Relaxed structures from a DFT study of these cases:
- an O vacancy with added NH near the interface of amorphous HfO2 on amorphous In2O3
- an O vacancy near the interface of amorphous HfO2 on amorphous In2O3

They can include metastable forms and reference structures, such as a clean host or a free molecule. Learned potentials proposed many of the starting structures, and made any amorphous part.

A periodic cell (HHf40In52NO157, charge +3, net moment 1 μB), relaxed in r2SCAN:
251
Lattice="11 0 0 0 11 0 0 0 26.2338" pbc="T T T"
O 10.871 9.471 0.012
Hf 7.708 8.134 0.189
Hf 5.592 5.449 0.326
O 9.514 7.152 0.297
O 5.838 9.471 0.259
O 10.951 4.555 0.483
In 1.84 5.608 0.473
In 9.776 0.189 0.604
O 1.063 0.773 0.559
O 3.894 6.411 0.565
O 7.705 0.884 0.727
O 2.689 3.634 0.984
O 2.709 9.544 1.188
In 0.74 2.795 1.265
In 5.733 0.336 1.386
In 4.368 8.277 1.379
O 3.776 1.234 1.584
O 8.642 9.374 1.648
O 6.498 7.199 1.651
O 9.888 1.947 1.852
In 10.658 8.358 1.881
In 7.916 2.855 2.025
O 5.568 4.588 2.113
O 1.468 7.17 2.084
In 2.125 0.138 2.448
O 6.098 2.002 2.644
In 4.181 3.037 2.691
O 1.067 5.053 2.901
O 8.187 4.688 3.132
O 0.211 10.174 3.066
O 1.381 2.026 3.214
O 5.609 10.148 3.226
In 7.473 9.163 3.313
O 4.299 7.477 3.395
In 10.104 5.38 3.545
In 6.396 5.971 3.46
O 9.984 7.482 3.704
In 10.306 1.438 3.871
In 2.466 6.449 3.853
O 8.268 1.974 4.077
O 3.504 4.493 4.172
O 7.128 7.583 4.513
O 2.69 10.558 4.479
In 6.357 0.942 4.559
O 4.362 1.992 4.645
O 10.451 3.483 4.614
In 1.571 3.637 4.638
In 4.277 9.062 4.838
O 7.889 10.403 4.93
In 0.808 9.589 5.037
O 2.271 8.055 5.275
In 8.256 3.651 5.366
O 6.381 5.021 5.418
O 10.717 0.471 5.649
O 1.349 5.578 5.64
In 8.927 7.539 5.625
O 9.254 5.512 5.675
In 4.792 3.694 5.826
In 3.203 0.866 6.097
O 6.718 2.407 6.22
O 5.122 10.692 6.16
O 1.837 2.545 6.387
O 10.37 8.875 6.459
O 4.643 7.889 6.625
In 9 10.556 6.633
In 10.777 4.989 7.012
In 2.671 6.735 7.002
In 6.029 6.297 7.165
O 7.599 7.847 7.216
O 4.168 5.165 7.27
O 9.719 3.105 7.383
In 0.344 1.56 7.473
O 4.198 2.304 7.471
O 1.875 10.869 7.545
In 5.981 1.297 7.809
In 5.765 9.265 7.879
O 7.414 10.735 8.068
O 1.509 4.931 8.237
O 10.127 0.085 8.368
O 10.136 6.433 8.402
In 2.993 3.596 8.555
O 7.308 5.066 8.588
O 1.73 7.688 8.562
In 0.354 9.235 8.551
O 4.698 10.875 8.955
In 8.576 3.285 9.138
In 8.292 7.126 9.107
O 5.942 7.546 9.112
O 1.477 2.131 9.336
In 2.65 0.275 9.52
O 6.607 2.336 9.57
O 9.573 8.834 9.711
In 0.807 6.112 9.758
In 8.629 10.742 9.977
O 10.262 4.369 10.074
O 4.054 4.141 10.222
In 6.049 4.474 10.189
O 1.349 9.936 10.39
O 9.299 1.778 10.554
In 5.554 0.695 10.784
H 9.611 4.651 10.752
O 6.667 9.915 10.8
In 0.371 2.754 11.03
O 7.955 7.24 11.199
O 3.527 7.37 11.25
In 5.66 7.929 11.16
O 3.582 1.032 11.262
O 7.906 4.262 11.293
O 1.588 4.701 11.488
O 0.464 7.163 11.487
O 5.742 5.839 11.764
In 9.685 8.29 11.844
In 2.001 8.633 11.877
In 3.635 5.38 11.983
O 8.98 10.311 12.08
In 8.149 2.483 12.345
O 6.607 1.137 12.473
N 10.092 3.848 12.662
O 0.991 1.768 12.804
In 7.675 5.856 12.804
In 3.107 2.142 12.949
In 0.286 5.608 13.039
O 4.388 3.696 13.134
O 5.832 8.602 13.171
In 7.115 10.218 13.216
O 0.224 9.075 13.311
O 9.501 6.854 13.468
O 3.15 9.078 13.545
In 10.238 10.872 13.635
O 9.313 1.718 13.959
O 7.183 3.504 14.088
O 3.988 6.091 14.186
O 1.454 4.094 14.288
O 3.649 1.012 14.583
O 6.729 6.016 14.628
Hf 0.193 2.645 14.717
O 8.816 9.434 14.671
Hf 5.37 4.343 14.817
O 0.826 6.554 14.802
Hf 4.529 8.115 14.75
In 2.252 10.432 14.812
O 6.911 0.398 15.118
O 0.519 0.554 15.167
Hf 10.468 8.053 15.193
Hf 7.933 2.278 15.582
O 9.7 3.716 15.592
Hf 2.443 5.553 15.58
O 6.233 8.477 15.804
O 1.212 8.892 15.765
O 3.561 3.869 15.924
O 3.889 9.782 16.071
Hf 4.919 0.653 16.194
O 5.902 2.657 16.224
O 9.238 6.596 16.292
O 3.368 7.228 16.36
O 9.152 0.897 16.529
Hf 7.146 6.869 16.48
Hf 8.069 10.141 16.513
O 0.891 2.447 16.629
O 5.677 5.391 16.73
O 10.062 9.472 16.933
Hf 9.412 4.781 17.283
Hf 0.077 0.74 17.448
O 8.05 3.282 17.426
O 1.739 5.082 17.4
Hf 2.278 8.547 17.43
O 6.249 10.761 17.47
O 3.655 1.202 17.617
Hf 2.58 3.141 17.681
O 7.848 8.414 17.762
O 1.537 10.431 17.918
Hf 6.249 4.019 18.009
O 0.65 7.514 18.136
O 7.663 5.64 18.249
O 4.406 3.466 18.559
O 10.606 4.468 18.791
Hf 9.912 8.641 18.822
O 8.466 10.435 18.804
O 10.072 1.573 19.043
O 1.493 1.694 18.962
Hf 6.564 9.704 19.13
O 3.202 9.069 19.218
Hf 2.934 0.178 19.392
Hf 1.206 5.845 19.389
O 5.851 7.857 19.379
O 3.143 6.298 19.574
O 2.134 3.911 19.656
O 9.065 7.203 19.91
O 4.976 10.765 19.903
Hf 0.234 2.942 20.141
O 6.146 4.479 20.086
Hf 7.154 6.413 20.222
O 10.49 9.909 20.254
Hf 8.935 0.61 20.44
Hf 4.098 3.686 20.535
Hf 4.036 7.683 20.523
O 7.207 1.807 20.605
O 0.518 7.427 20.667
O 3.668 1.722 20.797
O 7.191 10.238 21.061
O 0.284 4.913 21.197
O 1.932 10.754 21.209
O 8.437 5.139 21.298
O 9.584 2.49 21.353
Hf 5.627 0.792 21.544
O 5.487 6.651 21.515
Hf 0.852 9.104 21.741
Hf 7.462 3.496 21.839
Hf 9.907 6.533 21.845
O 1.088 2.469 22.003
O 3.2 4.728 22.002
O 7.812 7.589 22.007
O 2.796 8.07 22.06
O 5.379 2.862 22.159
O 9.327 0.119 22.384
O 10.024 8.52 22.654
O 4.259 10.92 22.73
Hf 2.468 1.053 22.824
Hf 8.057 9.551 22.883
Hf 1.323 4.433 23.022
O 6.472 4.777 23.218
O 0.663 6.448 23.228
Hf 10.241 1.776 23.288
Hf 6.486 6.797 23.378
O 6.789 0.326 23.516
O 8.232 2.8 23.532
Hf 4.456 4.38 23.618
O 6.174 8.827 23.653
O 0.812 0.573 23.814
O 3.009 2.801 23.82
O 1.17 9.012 23.839
O 9.227 6.266 23.916
O 4.563 6.418 23.98
Hf 2.637 7.297 24.007
O 10.79 3.632 24.054
O 2.497 5.206 24.535
Hf 5.031 10.296 24.525
Hf 10.482 7.847 24.691
O 8.598 9.01 24.805
O 3.134 0.389 24.883
O 9.356 1.122 25.023
O 3.542 8.882 24.952
Hf 7.426 1.766 25.083
In 9.396 4.713 25.321
O 6.891 6.549 25.424
O 4.98 3.861 25.519
O 5.48 1.117 25.574
O 1.291 7.352 25.639
Hf 1.792 10.038 25.57
In 3.566 2.212 25.86
O 7.812 3.615 26.204

A periodic cell (HHf40In52NO157, charge +3, net moment 1 μB), relaxed in r2SCAN:
251
Lattice="11 0 0 0 11 0 0 0 26.2338" pbc="T T T"
O 10.881 9.471 0.016
Hf 7.72 8.132 0.205
Hf 5.59 5.463 0.337
O 9.526 7.153 0.304
O 5.85 9.47 0.256
O 10.962 4.552 0.481
In 1.845 5.612 0.496
In 9.787 0.19 0.611
O 1.076 0.775 0.557
O 3.894 6.427 0.567
O 7.718 0.879 0.728
O 2.702 3.637 0.985
O 2.724 9.551 1.191
In 0.752 2.796 1.268
In 5.745 0.337 1.386
In 4.382 8.286 1.4
O 3.789 1.236 1.582
O 6.497 7.197 1.65
O 8.65 9.373 1.656
O 9.9 1.946 1.853
In 10.668 8.365 1.895
In 7.93 2.861 2.032
O 5.57 4.595 2.116
O 1.48 7.187 2.091
In 2.138 0.144 2.454
O 6.108 2.007 2.639
In 4.188 3.04 2.695
O 1.079 5.064 2.886
O 8.2 4.701 3.111
O 0.219 10.184 3.066
O 1.394 2.032 3.212
O 5.615 10.146 3.218
In 7.486 9.174 3.329
O 4.304 7.483 3.404
In 10.114 5.387 3.547
In 6.416 5.968 3.467
O 9.997 7.488 3.712
In 10.316 1.443 3.875
In 2.471 6.457 3.861
O 8.277 1.986 4.076
O 3.51 4.499 4.173
O 7.146 7.584 4.511
O 2.695 10.565 4.482
In 6.359 0.953 4.557
O 4.364 1.998 4.642
O 10.463 3.49 4.602
In 1.581 3.641 4.639
In 4.277 9.068 4.846
O 7.893 10.422 4.933
In 0.812 9.599 5.043
O 2.273 8.064 5.28
In 8.271 3.646 5.388
O 6.391 5.022 5.419
O 1.347 5.587 5.625
In 8.939 7.537 5.64
O 10.723 0.478 5.652
O 9.259 5.511 5.665
In 4.797 3.7 5.828
In 3.204 0.872 6.105
O 6.718 2.408 6.21
O 5.126 10.7 6.156
O 1.833 2.546 6.386
O 10.373 8.885 6.457
O 4.645 7.896 6.624
In 9.004 10.563 6.639
In 10.781 4.991 7.007
In 2.673 6.736 7.004
In 6.029 6.305 7.167
O 7.596 7.852 7.214
O 4.173 5.173 7.27
O 9.71 3.111 7.367
In 0.35 1.566 7.489
O 4.2 2.314 7.464
O 1.883 10.875 7.555
In 5.982 1.297 7.798
In 5.762 9.275 7.882
O 7.418 10.736 8.073
O 1.523 4.939 8.211
O 10.135 0.086 8.367
O 10.148 6.469 8.363
In 2.992 3.594 8.567
O 7.313 5.085 8.584
O 1.745 7.694 8.568
In 0.357 9.233 8.552
O 4.707 10.89 8.957
In 8.585 3.301 9.146
In 8.295 7.122 9.098
O 5.931 7.564 9.113
O 1.482 2.136 9.349
In 2.656 0.278 9.54
O 6.616 2.347 9.536
In 0.806 6.109 9.738
O 9.562 8.841 9.696
O 10.264 4.38 10.035
In 8.639 10.761 9.981
O 4.075 4.12 10.221
In 6.061 4.47 10.187
O 1.345 9.935 10.394
O 9.308 1.783 10.537
In 5.586 0.749 10.774
H 9.694 4.617 10.794
O 6.659 9.936 10.828
In 0.368 2.786 11.054
O 7.932 7.248 11.189
In 5.648 7.952 11.159
O 3.613 1.025 11.271
O 7.884 4.246 11.298
O 3.523 7.401 11.297
O 1.634 4.728 11.432
O 0.432 7.148 11.47
O 5.727 5.86 11.747
In 9.663 8.283 11.814
In 1.957 8.623 11.887
In 3.638 5.382 11.965
O 8.984 10.302 12.077
In 8.261 2.512 12.376
O 6.662 1.193 12.453
O 1.058 1.722 12.789
N 10.258 3.704 12.814
In 7.65 5.831 12.774
In 3.138 2.147 12.947
In 0.273 5.541 12.977
O 4.414 3.704 13.136
O 5.769 8.653 13.18
In 7.091 10.253 13.17
O 0.174 9.021 13.307
O 9.462 6.809 13.441
O 3.038 9.059 13.614
In 10.205 10.801 13.69
O 9.253 1.603 14.015
O 7.2 3.485 14.146
O 3.992 6.085 14.201
O 1.53 4.088 14.277
O 3.703 1.002 14.581
Hf 0.16 2.676 14.59
O 6.712 6.012 14.611
O 0.829 6.556 14.742
Hf 4.49 8.092 14.727
O 8.74 9.368 14.651
Hf 5.383 4.323 14.823
In 2.234 10.494 14.826
O 6.895 0.358 15.134
Hf 10.341 7.899 15.108
O 0.507 0.579 15.167
Hf 7.939 2.238 15.608
Hf 2.43 5.524 15.551
O 9.68 3.626 15.66
O 1.033 8.921 15.803
O 3.586 3.87 15.945
O 6.134 8.426 15.853
O 3.791 9.787 16.125
Hf 4.927 0.648 16.21
O 9.194 6.49 16.246
O 5.898 2.619 16.253
O 3.267 7.262 16.32
Hf 7.112 6.834 16.473
Hf 8.062 10.11 16.493
O 9.175 0.813 16.565
O 0.93 2.504 16.607
O 5.671 5.362 16.738
O 10.06 9.215 16.847
Hf 9.39 4.724 17.307
Hf 0.12 0.87 17.441
O 1.761 5.097 17.404
O 8.037 3.221 17.486
Hf 2.311 8.592 17.456
O 6.267 10.736 17.48
O 3.654 1.188 17.634
Hf 2.592 3.168 17.676
O 7.868 8.39 17.716
O 1.469 10.444 17.918
Hf 6.249 3.994 18.028
O 0.71 7.522 18.163
O 7.654 5.621 18.259
O 4.42 3.436 18.582
O 10.625 4.483 18.801
O 8.54 10.378 18.792
Hf 9.991 8.615 18.875
O 10.078 1.611 19.047
O 1.508 1.718 18.973
Hf 6.607 9.685 19.133
O 3.201 9.088 19.217
Hf 2.947 0.198 19.404
Hf 1.235 5.851 19.387
O 5.872 7.852 19.366
O 3.168 6.325 19.582
O 2.157 3.928 19.666
O 9.059 7.223 19.907
O 4.999 10.733 19.916
O 6.148 4.472 20.106
Hf 0.248 2.965 20.161
Hf 7.158 6.401 20.234
O 10.518 9.926 20.29
Hf 8.967 0.599 20.436
Hf 4.059 7.705 20.536
O 7.229 1.796 20.603
Hf 4.113 3.673 20.551
O 0.494 7.452 20.654
O 3.684 1.707 20.8
O 7.232 10.232 21.051
O 0.303 4.925 21.206
O 1.949 10.755 21.219
O 8.461 5.132 21.285
O 9.602 2.488 21.364
O 5.498 6.672 21.518
Hf 5.656 0.775 21.553
Hf 7.481 3.487 21.837
Hf 0.869 9.111 21.766
Hf 9.916 6.534 21.859
O 1.113 2.477 22.008
O 3.221 4.729 22.01
O 7.831 7.575 22.016
O 2.8 8.069 22.062
O 5.398 2.844 22.167
O 9.337 0.125 22.388
O 10.034 8.523 22.669
O 4.273 10.916 22.733
Hf 2.488 1.055 22.832
Hf 8.075 9.551 22.89
Hf 1.341 4.438 23.031
O 6.483 4.784 23.197
O 0.678 6.457 23.225
Hf 10.256 1.776 23.296
Hf 6.501 6.8 23.394
O 6.803 0.322 23.506
O 8.244 2.803 23.536
Hf 4.474 4.381 23.626
O 6.182 8.831 23.639
O 0.826 0.571 23.811
O 3.026 2.804 23.826
O 9.244 6.262 23.921
O 1.182 9.013 23.854
O 4.578 6.419 23.987
Hf 2.647 7.297 24.02
O 10.805 3.634 24.054
O 2.511 5.209 24.541
Hf 5.043 10.293 24.53
Hf 10.492 7.849 24.705
O 8.6 9.004 24.812
O 3.147 0.392 24.885
O 9.369 1.117 25.025
O 3.553 8.885 24.954
Hf 7.44 1.768 25.09
In 9.409 4.708 25.326
O 6.905 6.545 25.429
O 4.999 3.866 25.524
O 5.496 1.117 25.57
O 1.299 7.345 25.644
Hf 1.805 10.045 25.582
In 3.583 2.215 25.866
O 7.832 3.603 26.203

A periodic cell (HHf40In52NO157, charge +3, net moment 1 μB), relaxed in r2SCAN:
251
Lattice="11 0 0 0 11 0 0 0 26.2338" pbc="T T T"
O 10.88 9.466 0.019
Hf 7.716 8.136 0.201
O 5.854 9.468 0.244
Hf 5.584 5.465 0.34
O 9.525 7.144 0.291
O 10.982 4.549 0.463
In 1.852 5.615 0.488
In 9.794 0.191 0.611
O 1.073 0.772 0.562
O 3.895 6.435 0.568
O 7.724 0.874 0.728
O 2.708 3.636 0.984
O 2.728 9.549 1.188
In 0.757 2.8 1.279
In 5.748 0.334 1.382
In 4.391 8.291 1.421
O 3.789 1.231 1.58
O 6.494 7.206 1.661
O 8.648 9.357 1.661
O 9.901 1.948 1.859
In 10.659 8.351 1.902
In 7.932 2.861 2.039
O 5.575 4.587 2.116
O 1.461 7.152 2.098
In 2.136 0.135 2.458
O 6.112 1.997 2.644
In 4.191 3.032 2.695
O 1.072 5.029 2.896
O 8.231 4.72 3.041
O 0.213 10.174 3.069
O 1.391 2.021 3.219
O 5.603 10.127 3.197
In 7.465 9.146 3.323
O 4.275 7.485 3.411
In 6.467 5.931 3.463
In 10.119 5.366 3.579
O 10.002 7.476 3.729
In 10.309 1.435 3.878
In 2.459 6.442 3.873
O 8.274 2.002 4.095
O 3.513 4.482 4.176
O 7.14 7.561 4.519
O 2.677 10.556 4.489
In 6.354 0.934 4.561
O 4.36 1.976 4.642
O 10.472 3.464 4.647
In 1.59 3.621 4.652
In 4.252 9.048 4.857
O 7.89 10.414 4.913
In 0.799 9.587 5.05
O 2.251 8.05 5.302
O 6.419 4.985 5.423
In 8.297 3.595 5.486
O 1.339 5.569 5.623
In 8.937 7.517 5.648
O 10.708 0.473 5.66
O 9.26 5.489 5.672
In 4.811 3.676 5.822
In 3.21 0.851 6.114
O 5.11 10.657 6.144
O 6.709 2.366 6.224
O 1.838 2.54 6.415
O 10.355 8.879 6.469
O 4.622 7.864 6.636
In 8.988 10.555 6.632
In 10.787 4.957 7.019
In 2.65 6.725 7.038
In 6.023 6.283 7.16
O 7.583 7.835 7.21
O 4.18 5.145 7.26
O 9.672 3.106 7.405
In 0.329 1.561 7.492
O 4.213 2.286 7.467
O 1.86 10.851 7.546
In 6.005 1.312 7.854
In 5.752 9.257 7.864
O 7.403 10.717 8.057
O 1.558 4.986 8.197
O 10.115 0.085 8.374
O 10.09 6.413 8.367
In 2.985 3.584 8.525
O 7.294 5.064 8.61
O 1.694 7.684 8.602
In 0.334 9.23 8.562
O 4.685 10.856 8.951
In 8.26 7.11 9.11
O 5.93 7.549 9.11
O 1.51 2.117 9.331
In 8.68 3.417 9.305
In 2.637 0.259 9.518
O 6.611 2.288 9.628
O 9.542 8.827 9.702
In 0.723 6.056 9.759
In 8.611 10.753 9.964
O 10.395 4.343 10.052
O 4.029 4.094 10.219
In 6.015 4.419 10.17
O 1.289 9.977 10.431
O 9.278 1.747 10.629
In 5.549 0.643 10.788
O 6.691 9.893 10.793
In 0.428 2.84 11.026
O 7.926 7.242 11.207
In 5.66 7.945 11.158
O 3.575 0.955 11.282
O 7.8 4.18 11.327
O 3.546 7.427 11.315
O 1.667 4.746 11.509
O 0.452 7.184 11.469
O 5.72 5.846 11.73
In 9.661 8.286 11.817
In 1.975 8.642 11.876
H 9.46 4.232 12.024
In 3.647 5.395 11.961
O 8.976 10.311 12.091
In 8.046 2.389 12.356
O 6.503 1.06 12.546
N 10.18 3.87 12.66
O 1.011 1.696 12.757
In 7.635 5.834 12.768
In 3.168 2.105 12.932
In 0.323 5.624 12.998
O 4.381 3.704 13.143
O 5.764 8.637 13.189
In 10.512 0.07 13.251
O 0.154 9.104 13.298
In 7.151 10.178 13.268
O 9.479 6.833 13.444
O 3.016 9.098 13.623
O 9.29 1.676 13.933
O 7.152 3.473 14.097
O 3.994 6.09 14.214
O 1.455 4.121 14.298
O 3.683 1.027 14.605
Hf 0.143 2.7 14.649
O 6.752 5.996 14.619
O 0.849 6.647 14.737
Hf 4.461 8.106 14.726
O 8.628 9.258 14.725
Hf 5.357 4.345 14.825
In 2.234 10.507 14.891
O 0.49 0.588 15.106
Hf 10.307 8.012 15.085
O 6.926 0.406 15.153
Hf 7.936 2.282 15.58
O 9.671 3.716 15.592
Hf 2.406 5.553 15.564
O 1.055 8.902 15.823
O 3.56 3.892 15.939
O 6.057 8.407 15.889
O 3.802 9.805 16.141
Hf 4.932 0.667 16.218
O 5.897 2.656 16.248
O 9.246 6.575 16.272
O 3.247 7.275 16.327
O 9.173 0.913 16.544
Hf 7.124 6.878 16.455
Hf 8.097 10.179 16.499
O 0.888 2.482 16.591
O 5.667 5.401 16.729
O 10.142 9.456 16.87
Hf 9.403 4.783 17.292
Hf 0.091 0.805 17.426
O 8.046 3.282 17.437
O 1.712 5.099 17.392
Hf 2.32 8.576 17.514
O 6.266 10.749 17.468
O 3.673 1.23 17.635
Hf 2.576 3.172 17.673
O 7.892 8.431 17.707
O 1.55 10.46 17.871
Hf 6.247 4.03 18.008
O 7.662 5.657 18.237
O 0.678 7.553 18.187
O 4.402 3.496 18.561
O 10.603 4.485 18.802
Hf 9.936 8.642 18.822
O 8.517 10.425 18.782
O 1.505 1.719 18.948
O 10.09 1.589 19.041
Hf 6.597 9.702 19.123
O 3.217 9.104 19.252
Hf 2.957 0.215 19.402
Hf 1.208 5.859 19.403
O 5.875 7.866 19.375
O 3.14 6.362 19.54
O 2.145 3.938 19.656
O 9.076 7.223 19.898
O 5.007 10.772 19.898
Hf 0.246 2.959 20.149
O 6.159 4.479 20.086
Hf 7.17 6.412 20.226
O 10.512 9.907 20.252
Hf 8.959 0.613 20.437
Hf 4.115 3.684 20.54
Hf 4.062 7.69 20.546
O 7.228 1.805 20.599
O 0.527 7.426 20.7
O 3.678 1.725 20.79
O 7.229 10.238 21.043
O 0.297 4.919 21.206
O 1.94 10.766 21.207
O 8.458 5.14 21.285
O 9.6 2.492 21.351
O 5.505 6.653 21.514
Hf 5.657 0.786 21.553
Hf 7.48 3.494 21.833
Hf 0.864 9.114 21.755
Hf 9.917 6.538 21.862
O 1.108 2.478 22
O 3.219 4.739 21.996
O 7.83 7.584 22.003
O 2.808 8.072 22.066
O 5.397 2.856 22.153
O 9.346 0.121 22.377
O 10.034 8.527 22.663
O 4.269 10.923 22.724
Hf 2.481 1.057 22.83
Hf 8.072 9.554 22.885
Hf 1.336 4.436 23.031
O 6.486 4.779 23.205
O 0.661 6.444 23.249
Hf 10.251 1.779 23.292
Hf 6.516 6.795 23.393
O 6.8 0.321 23.497
O 8.238 2.786 23.521
Hf 4.472 4.387 23.621
O 6.181 8.827 23.63
O 0.822 0.578 23.81
O 3.023 2.809 23.819
O 1.182 9.015 23.846
O 9.219 6.271 23.914
O 10.792 3.64 24.044
O 4.585 6.423 23.981
Hf 2.652 7.302 24.02
O 2.517 5.212 24.535
Hf 5.044 10.292 24.522
Hf 10.493 7.851 24.702
O 8.598 9.005 24.807
O 3.145 0.393 24.882
O 3.555 8.889 24.945
O 9.371 1.114 25.021
Hf 7.445 1.771 25.093
In 9.411 4.728 25.336
O 6.9 6.545 25.435
O 4.996 3.871 25.52
O 5.499 1.117 25.566
O 1.308 7.358 25.645
Hf 1.807 10.039 25.586
In 3.584 2.214 25.863
O 7.842 3.595 26.194

A periodic cell (HHf40In52NO157, charge +3, net moment 1 μB), relaxed in r2SCAN:
251
Lattice="11 0 0 0 11 0 0 0 26.2338" pbc="T T T"
O 10.875 9.48 0.022
Hf 7.71 8.139 0.206
Hf 5.607 5.457 0.341
O 9.516 7.16 0.305
O 5.843 9.476 0.265
O 10.959 4.556 0.479
In 1.845 5.615 0.488
In 9.777 0.199 0.61
O 1.068 0.781 0.562
O 3.903 6.418 0.556
O 7.708 0.891 0.726
O 2.696 3.643 0.986
O 2.719 9.554 1.199
In 0.745 2.803 1.272
In 5.738 0.343 1.394
In 4.374 8.28 1.389
O 3.78 1.241 1.587
O 6.499 7.188 1.645
O 8.643 9.382 1.656
O 9.891 1.953 1.856
In 10.663 8.37 1.897
In 7.922 2.869 2.036
O 5.569 4.594 2.123
O 1.475 7.184 2.085
In 2.131 0.15 2.46
O 6.103 2.01 2.644
In 4.183 3.044 2.7
O 1.072 5.065 2.884
O 8.196 4.709 3.111
O 0.216 10.186 3.066
O 1.387 2.038 3.214
O 5.612 10.154 3.226
In 7.484 9.185 3.331
O 4.302 7.487 3.395
In 10.109 5.391 3.547
In 6.412 5.974 3.469
O 9.995 7.493 3.712
In 10.308 1.452 3.879
In 2.467 6.462 3.856
O 8.27 1.996 4.081
O 3.505 4.506 4.172
O 7.143 7.591 4.508
O 2.691 10.571 4.484
In 6.354 0.959 4.563
O 4.358 2.004 4.645
O 10.46 3.496 4.606
In 1.577 3.647 4.64
In 4.274 9.074 4.839
O 7.89 10.432 4.934
In 0.808 9.604 5.043
O 2.27 8.069 5.273
In 8.264 3.652 5.394
O 6.387 5.028 5.42
O 1.342 5.594 5.619
In 8.936 7.543 5.638
O 10.717 0.482 5.651
O 9.253 5.517 5.661
In 4.792 3.706 5.831
In 3.199 0.877 6.107
O 6.711 2.414 6.215
O 5.12 10.706 6.158
O 1.827 2.55 6.385
O 10.37 8.891 6.455
O 4.64 7.903 6.617
In 8.999 10.566 6.641
In 10.775 4.993 7
In 2.668 6.742 6.999
In 6.022 6.313 7.167
O 7.592 7.86 7.209
O 4.168 5.18 7.267
O 9.7 3.116 7.362
In 0.343 1.571 7.485
O 4.193 2.32 7.464
O 1.877 10.879 7.554
In 5.974 1.304 7.804
In 5.752 9.284 7.878
O 7.41 10.741 8.072
O 1.516 4.94 8.202
O 10.128 0.094 8.365
O 10.144 6.471 8.354
In 0.355 9.24 8.546
In 2.984 3.598 8.566
O 7.31 5.089 8.581
O 1.738 7.698 8.562
O 4.698 10.899 8.961
In 8.579 3.303 9.143
In 8.294 7.128 9.089
O 5.925 7.571 9.102
O 1.471 2.142 9.343
In 2.648 0.29 9.542
O 6.611 2.352 9.539
In 0.801 6.108 9.729
O 9.56 8.846 9.688
O 10.255 4.383 10.032
In 8.629 10.764 9.979
O 4.073 4.123 10.213
In 6.059 4.471 10.183
O 1.339 9.939 10.386
O 9.3 1.787 10.535
In 5.569 0.76 10.784
H 9.682 4.621 10.79
O 6.646 9.945 10.825
In 0.353 2.783 11.048
In 5.64 7.956 11.146
O 7.928 7.261 11.175
O 3.596 1.046 11.275
O 7.881 4.251 11.304
O 3.519 7.393 11.27
O 1.631 4.721 11.422
O 0.432 7.143 11.461
O 5.723 5.865 11.733
In 9.668 8.286 11.805
In 1.959 8.617 11.863
In 3.636 5.378 11.957
O 8.983 10.301 12.07
In 8.258 2.515 12.382
O 6.663 1.192 12.451
O 1.025 1.698 12.777
N 10.249 3.699 12.816
In 7.645 5.851 12.757
In 3.102 2.161 12.962
In 0.271 5.532 12.964
O 4.42 3.691 13.121
O 5.781 8.636 13.17
In 7.091 10.248 13.158
O 0.187 9.024 13.29
O 9.464 6.812 13.423
O 3.058 9.057 13.577
In 10.211 10.803 13.679
O 9.24 1.591 14.02
O 7.196 3.46 14.161
O 1.554 4.051 14.248
O 3.973 6.077 14.176
O 3.67 0.991 14.579
Hf 0.153 2.671 14.588
O 6.686 5.996 14.583
O 8.76 9.374 14.648
O 0.812 6.511 14.748
Hf 4.481 8.08 14.705
Hf 5.381 4.295 14.812
In 2.199 10.463 14.787
O 6.875 0.34 15.127
Hf 10.36 7.893 15.106
O 0.499 0.593 15.171
Hf 2.432 5.51 15.538
Hf 7.932 2.214 15.614
O 9.673 3.598 15.669
O 6.135 8.417 15.823
O 0.997 8.957 15.798
O 3.586 3.853 15.937
O 3.772 9.777 16.104
Hf 4.903 0.636 16.198
O 9.166 6.451 16.208
O 5.888 2.595 16.255
O 3.269 7.245 16.303
Hf 7.103 6.807 16.439
Hf 8.031 10.088 16.48
O 9.172 0.77 16.576
O 0.934 2.523 16.604
O 5.67 5.34 16.723
O 9.925 9.052 16.907
Hf 9.378 4.719 17.301
Hf 0.11 0.904 17.448
O 1.784 5.093 17.404
Hf 2.28 8.611 17.38
O 8.028 3.207 17.489
O 6.255 10.739 17.485
O 3.62 1.156 17.626
Hf 2.594 3.164 17.674
O 7.813 8.381 17.681
Hf 6.246 3.986 18.028
O 1.351 10.418 17.991
O 0.73 7.497 18.139
O 7.646 5.62 18.254
O 4.424 3.407 18.582
O 10.628 4.497 18.787
O 8.55 10.344 18.824
O 10.058 1.633 19.049
O 1.498 1.73 18.974
Hf 10.09 8.623 18.971
Hf 6.606 9.697 19.141
O 3.178 9.092 19.166
O 5.871 7.862 19.342
Hf 2.923 0.19 19.404
Hf 1.251 5.856 19.365
O 3.178 6.317 19.608
O 2.156 3.931 19.662
O 9.035 7.267 19.908
O 4.979 10.71 19.935
O 6.135 4.488 20.104
Hf 0.238 2.984 20.157
Hf 7.144 6.415 20.228
Hf 8.958 0.608 20.446
O 10.521 9.985 20.367
Hf 4.107 3.68 20.547
Hf 4.046 7.743 20.509
O 7.216 1.809 20.603
O 0.454 7.519 20.604
O 3.683 1.709 20.795
O 7.217 10.25 21.066
O 0.3 4.959 21.19
O 1.959 10.761 21.229
O 8.457 5.151 21.275
O 9.594 2.509 21.366
O 5.489 6.714 21.501
Hf 5.642 0.784 21.554
Hf 7.472 3.504 21.833
Hf 0.875 9.135 21.798
Hf 9.903 6.558 21.858
O 1.109 2.502 22.002
O 3.212 4.731 22.008
O 7.827 7.586 22.027
O 2.79 8.09 22.049
O 5.388 2.857 22.169
O 9.3 0.16 22.411
O 10.026 8.543 22.682
O 4.265 10.936 22.745
Hf 2.481 1.075 22.834
Hf 8.065 9.57 22.902
Hf 1.332 4.462 23.017
O 6.468 4.809 23.178
O 0.691 6.495 23.187
Hf 10.246 1.801 23.297
Hf 6.471 6.825 23.384
O 6.791 0.341 23.524
O 8.227 2.829 23.54
Hf 4.464 4.391 23.621
O 6.173 8.852 23.645
O 0.81 0.586 23.792
O 3.022 2.815 23.832
O 9.266 6.272 23.923
O 1.181 9.031 23.869
O 10.797 3.662 24.043
O 4.555 6.436 23.963
Hf 2.638 7.311 24.014
O 2.496 5.223 24.535
Hf 5.033 10.311 24.538
Hf 10.483 7.865 24.711
O 8.595 9.025 24.823
O 3.131 0.404 24.891
O 9.366 1.157 25.037
O 3.548 8.893 24.961
Hf 7.428 1.785 25.092
In 9.401 4.721 25.331
O 6.895 6.559 25.415
O 4.997 3.876 25.516
O 5.483 1.129 25.582
O 1.288 7.345 25.639
Hf 1.804 10.053 25.601
In 3.578 2.227 25.869
O 7.81 3.632 26.212
